Relaxed structures: Fm-3m Pd(100) on Pmc21 AlGaN2(010) [wurtzite (10-10)]

11 cells of Pd(100) on 5 of AlGaN2(010), with [01-3] along [10-1]; the film is strained by −1.3% and −3.1% in the plane and +3.3% along its normal. The learned potential PET-MAD placed the film on the substrate, for up to three pairs of terminations. DFT then relaxed up to 6 Å on each side of the interface, with the rest of the substrate held and the rest of the film rigid, and the same atoms of each slab alone.

The interface (Al40Ga40N80Pd66), relaxed in r2SCAN+rVV10:
226
Lattice="3.1415 5.0877 0 -12.5658 5.0877 0 0 0 46.08" pbc="T T F"
N -3.141 1.965 7.124
N 0 1.965 7.124
N -9.424 7.053 7.124
N -6.283 7.052 7.124
N -3.141 7.052 7.124
Ga 0 0.17 7.338
Ga -9.425 5.258 7.338
Ga -6.283 5.258 7.338
Ga -3.142 5.258 7.338
Ga 0 5.258 7.338
Al -4.711 2.531 7.887
Al -1.57 2.531 7.887
Al -10.994 7.619 7.887
Al -7.852 7.619 7.887
Al -4.711 7.619 7.887
N -7.853 4.422 7.993
N -4.712 4.422 7.993
N -1.57 4.422 7.993
N 1.571 4.422 7.993
N -7.853 9.51 7.993
N -1.571 1.895 9.728
N -10.995 6.983 9.728
N -7.854 6.983 9.728
N -4.713 6.983 9.728
N -1.571 6.983 9.728
Al -10.995 5.1 9.812
Al -7.854 5.1 9.812
Al -4.712 5.1 9.812
Al -1.571 5.1 9.812
Al 1.571 5.1 9.812
N -9.425 4.499 10.638
N -6.283 4.499 10.638
N -3.142 4.499 10.638
N 0 4.499 10.638
N -9.425 9.587 10.638
Ga -3.142 2.53 10.656
Ga -0.001 2.53 10.656
Ga -9.425 7.618 10.656
Ga -6.283 7.618 10.656
Ga -3.142 7.618 10.656
Ga 0 0.002 12.496
N -3.142 1.963 12.525
N 0 1.963 12.525
Ga -9.424 5.09 12.496
Ga -6.283 5.09 12.496
Ga -3.142 5.09 12.496
Ga 0 5.09 12.496
N -9.424 7.051 12.525
N -6.283 7.051 12.525
N -3.141 7.051 12.525
Al -4.712 2.544 13.397
Al -1.571 2.544 13.397
Al 1.571 2.544 13.397
N -7.854 4.433 13.434
N -4.712 4.433 13.434
N -1.571 4.433 13.434
N 1.571 4.433 13.434
Al -7.854 7.632 13.397
Al -4.712 7.632 13.397
N -7.854 9.52 13.434
N -1.571 1.889 15.162
Al -10.995 5.088 15.199
Al -7.854 5.088 15.199
Al -4.712 5.088 15.199
Al -1.571 5.088 15.199
Al 1.571 5.088 15.199
N -10.995 6.976 15.162
N -7.854 6.976 15.162
N -4.712 6.976 15.162
N -1.571 6.976 15.162
Ga -6.283 2.546 16.1
Ga -3.141 2.546 16.1
Ga 0 2.546 16.1
N -9.424 4.507 16.071
N -6.283 4.507 16.071
N -3.142 4.507 16.071
N 0 4.507 16.071
Ga -9.424 7.634 16.1
Ga -6.283 7.634 16.1
N -9.424 9.595 16.071
Ga 0 0.002 17.931
Ga -9.424 5.09 17.931
Ga -6.283 5.09 17.931
Ga -3.142 5.09 17.931
Ga 0 5.09 17.931
N -3.142 1.963 17.96
N 0 1.963 17.96
N -9.424 7.051 17.96
N -6.283 7.051 17.96
N -3.141 7.051 17.96
Al -4.712 2.544 18.832
Al -1.571 2.544 18.832
Al 1.571 2.544 18.832
Al -7.854 7.632 18.832
Al -4.712 7.632 18.832
N -7.854 4.433 18.869
N -4.712 4.433 18.869
N -1.571 4.433 18.869
N 1.571 4.433 18.869
N -7.854 9.52 18.869
N -1.571 1.889 20.597
Al -10.995 5.088 20.634
Al -7.854 5.088 20.634
Al -4.712 5.088 20.634
Al -1.571 5.088 20.634
Al 1.571 5.088 20.634
N -10.995 6.976 20.597
N -7.854 6.976 20.597
N -4.712 6.976 20.597
N -1.571 6.976 20.597
Ga -6.283 2.546 21.535
Ga -3.141 2.546 21.535
Ga 0 2.546 21.535
N -9.424 4.507 21.506
N -6.283 4.507 21.506
N -3.142 4.507 21.506
N 0 4.507 21.506
Ga -9.424 7.634 21.535
Ga -6.283 7.634 21.535
N -9.424 9.595 21.506
N -3.148 1.959 23.386
N -0.002 1.959 23.385
Ga -12.562 5.09 23.367
Ga -9.422 5.09 23.365
Ga -6.285 5.087 23.373
Ga -3.145 5.091 23.362
Ga 0.001 5.089 23.364
N -9.427 7.048 23.384
N -6.287 7.047 23.388
N -3.147 7.051 23.387
Al -1.577 2.545 24.242
Al 1.568 2.547 24.247
Al -4.718 2.551 24.249
Al -7.86 7.639 24.243
N -7.86 4.43 24.309
N -4.709 4.438 24.307
N -1.572 4.427 24.28
N 1.574 4.432 24.296
Al -4.717 7.631 24.253
N -7.845 9.523 24.304
N -1.578 1.859 26
N -1.605 6.936 25.993
N -11.018 6.95 26.002
N -7.871 6.953 25.995
N -4.734 6.952 26.02
Al -10.989 5.068 26.097
Al -7.863 5.079 26.097
Al -4.699 5.061 26.11
Al -1.588 5.059 26.063
Al 1.581 5.072 26.086
Ga -0.018 2.553 26.929
N -3.127 4.396 26.875
N -6.287 4.457 26.872
N -0.005 4.495 26.872
Ga -6.316 7.608 26.931
N -9.418 9.505 26.859
Ga -3.17 2.44 26.963
N -9.417 4.504 26.973
Ga -9.447 7.578 26.982
Ga -3.158 7.616 26.964
Pd -0.241 5.382 28.783
Pd -9.966 5.826 28.81
Pd -2.584 4.087 28.893
Pd -6.26 4.968 28.875
Pd -9.166 9.623 28.9
Pd -1.159 1.721 29.023
Pd -8.524 3.543 29.001
Pd -3.993 6.347 29.006
Pd -7.724 7.257 29.037
Pd -4.828 2.627 29.068
Pd 1.194 3.05 29.083
Pd 0.722 1.205 30.992
Pd -2.995 2.139 30.987
Pd -6.72 3.096 31.009
Pd -0.743 3.571 30.97
Pd -4.425 4.487 31.019
Pd 1.566 4.928 31.016
Pd -8.138 5.383 31.004
Pd -2.121 5.841 30.991
Pd -5.864 6.769 31.003
Pd -9.557 7.68 31.004
Pd -7.297 9.118 30.985
Pd -1.148 1.693 33
Pd -4.855 2.614 33.001
Pd 1.133 3.075 33
Pd -8.578 3.542 33.014
Pd -2.573 4.001 33.014
Pd -6.289 4.927 33.021
Pd -0.292 5.386 33.013
Pd -10.004 5.848 33.015
Pd -4 6.317 33.01
Pd -7.718 7.242 33.005
Pd -9.148 9.551 33.014
Pd 0.707 1.226 35.016
Pd -3.006 2.151 35.016
Pd -6.718 3.076 35.016
Pd -0.721 3.538 35.016
Pd -4.434 4.463 35.016
Pd 1.564 4.926 35.016
Pd -8.146 5.388 35.016
Pd -2.149 5.851 35.016
Pd -5.862 6.776 35.016
Pd -9.574 7.701 35.016
Pd -7.29 9.088 35.016
Pd -1.154 1.682 37.017
Pd -4.867 2.607 37.017
Pd 1.131 3.07 37.017
Pd -8.579 3.532 37.017
Pd -2.582 3.995 37.017
Pd -6.295 4.92 37.017
Pd -0.297 5.383 37.017
Pd -10.007 5.845 37.017
Pd -4.01 6.308 37.017
Pd -7.723 7.233 37.017
Pd -9.151 9.545 37.017
Pd 0.701 1.22 39.008
Pd -3.012 2.145 39.008
Pd -6.724 3.07 39.008
Pd -0.727 3.533 39.008
Pd -4.44 4.458 39.008
Pd 1.558 4.92 39.008
Pd -8.152 5.383 39.008
Pd -2.155 5.845 39.008
Pd -5.868 6.77 39.008
Pd -9.58 7.695 39.008
Pd -7.296 9.083 39.008

The strained slab of Fm-3m Pd(100) alone (Pd66), relaxed in r2SCAN+rVV10:
66
Lattice="3.1415 5.0877 0 -12.5658 5.0877 0 0 0 23.04" pbc="T T F"
Pd -1.16 1.69 6.527
Pd -4.872 2.616 6.527
Pd 1.125 3.077 6.528
Pd -8.584 3.54 6.526
Pd -2.587 4.003 6.527
Pd -6.301 4.929 6.527
Pd -0.302 5.39 6.528
Pd -10.012 5.853 6.527
Pd -4.015 6.315 6.526
Pd -7.729 7.242 6.527
Pd -9.157 9.554 6.527
Pd 0.698 1.228 8.513
Pd -3.015 2.154 8.512
Pd -6.728 3.078 8.511
Pd -0.73 3.54 8.512
Pd -4.443 4.466 8.512
Pd 1.554 4.929 8.513
Pd -8.156 5.391 8.511
Pd -2.159 5.853 8.512
Pd -5.871 6.778 8.511
Pd -9.584 7.704 8.512
Pd -7.299 9.091 8.511
Pd -1.159 1.691 10.511
Pd -4.871 2.616 10.511
Pd 1.127 3.079 10.511
Pd -8.583 3.541 10.51
Pd -2.587 4.004 10.511
Pd -6.299 4.929 10.511
Pd -0.302 5.392 10.511
Pd -10.011 5.854 10.511
Pd -4.014 6.316 10.511
Pd -7.727 7.242 10.511
Pd -9.154 9.554 10.511
Pd 0.698 1.228 12.516
Pd -3.014 2.153 12.516
Pd -6.727 3.078 12.516
Pd -0.73 3.541 12.516
Pd -4.442 4.466 12.516
Pd 1.555 4.928 12.516
Pd -8.155 5.391 12.516
Pd -2.158 5.854 12.516
Pd -5.87 6.779 12.516
Pd -9.583 7.704 12.516
Pd -7.298 9.091 12.516
Pd -1.163 1.685 14.517
Pd -4.875 2.61 14.517
Pd 1.122 3.073 14.517
Pd -8.588 3.535 14.517
Pd -2.591 3.998 14.517
Pd -6.303 4.923 14.517
Pd -0.306 5.385 14.517
Pd -10.016 5.848 14.517
Pd -4.018 6.31 14.517
Pd -7.731 7.235 14.517
Pd -9.159 9.548 14.517
Pd 0.692 1.223 16.508
Pd -3.02 2.148 16.508
Pd -6.733 3.073 16.508
Pd -0.736 3.535 16.508
Pd -4.448 4.461 16.508
Pd 1.549 4.923 16.508
Pd -8.161 5.386 16.508
Pd -2.164 5.848 16.508
Pd -5.876 6.773 16.508
Pd -9.589 7.698 16.508
Pd -7.304 9.086 16.508
